Relaxed structures: ScSiSe3

In ScSiSe3, a fraction x of the Si atoms was replaced by Ge. Every composition used one cell of 10 atoms with 2 of these sites, and the atoms and the lattice relaxed.

ScSiSe3 (R-3), relaxed in HSE06+D3(BJ) (our DFT code):
{"group": "R-3", "cell": {"a": 6.401, "c": 19.345}, "sites": [["Sc", "6c", 0, 0, 0.1664], ["Se", "18f", 0.0005, 0.3425, 0.4114], ["Si", "6c", 0, 0, 0.4422]]}

ScSiSe3 (R-3), relaxed in LDA (CP2K):
{"group": "R-3", "cell": {"a": 6.393, "c": 19.489}, "sites": [["Sc", "6c", 0, 0, 0.1665], ["Se", "18f", 0.0001, 0.6555, 0.4125], ["Si", "6c", 0, 0, 0.4428]]}

Sc2SiGeSe6 (R3), relaxed in rVV10 (our DFT code):
{"group": "R3", "cell": {"a": 6.62, "c": 19.921}, "sites": [["Ge", "3a", 0, 0, 0.4432], ["Sc", "3a", 0, 0, 0.1656], ["Sc", "3a", 0, 0, 0.8329], ["Se", "9b", 0.0004, 0.6453, 0.4122], ["Se", "9b", 0.0078, 0.334, 0.9204], ["Si", "3a", 0, 0, 0.5605]]}

Sc2SiGeSe6 (R3), relaxed in HSE06+D3(BJ) (our DFT code):
{"group": "R3", "cell": {"a": 6.443, "c": 19.339}, "sites": [["Ge", "3a", 0, 0, 0.5576], ["Sc", "3a", 0, 0, 0.1667], ["Sc", "3a", 0, 0, 0.8342], ["Se", "9b", 0.0011, 0.3421, 0.4114], ["Se", "9b", 0.0201, 0.686, 0.9226], ["Si", "3a", 0, 0, 0.4395]]}

Sc2SiGeSe6 (R3), relaxed in LDA (CP2K):
{"group": "R3", "cell": {"a": 6.431, "c": 19.455}, "sites": [["Ge", "3a", 0, 0, 0.4431], ["Sc", "3a", 0, 0, 0.1659], ["Sc", "3a", 0, 0, 0.8331], ["Se", "9b", 0.0002, 0.6456, 0.4118], ["Se", "9b", 0.0105, 0.3337, 0.9209], ["Si", "3a", 0, 0, 0.5599]]}

ScGeSe3 (R-3), relaxed in rVV10 (our DFT code):
{"group": "R-3", "cell": {"a": 6.67, "c": 19.882}, "sites": [["Ge", "6c", 0, 0, 0.4396], ["Sc", "6c", 0, 0, 0.1662], ["Se", "18f", 0.0009, 0.6463, 0.4122]]}

ScGeSe3 (R-3), relaxed in HSE06+D3(BJ) (our DFT code):
{"group": "R-3", "cell": {"a": 6.485, "c": 19.32}, "sites": [["Ge", "6c", 0, 0, 0.4395], ["Sc", "6c", 0, 0, 0.1661], ["Se", "18f", 0.0014, 0.3531, 0.4108]]}

ScGeSe3 (R-3), relaxed in LDA (CP2K):
{"group": "R-3", "cell": {"a": 6.468, "c": 19.421}, "sites": [["Ge", "6c", 0, 0, 0.4403], ["Sc", "6c", 0, 0, 0.1663], ["Se", "18f", 0.0005, 0.6465, 0.4118]]}
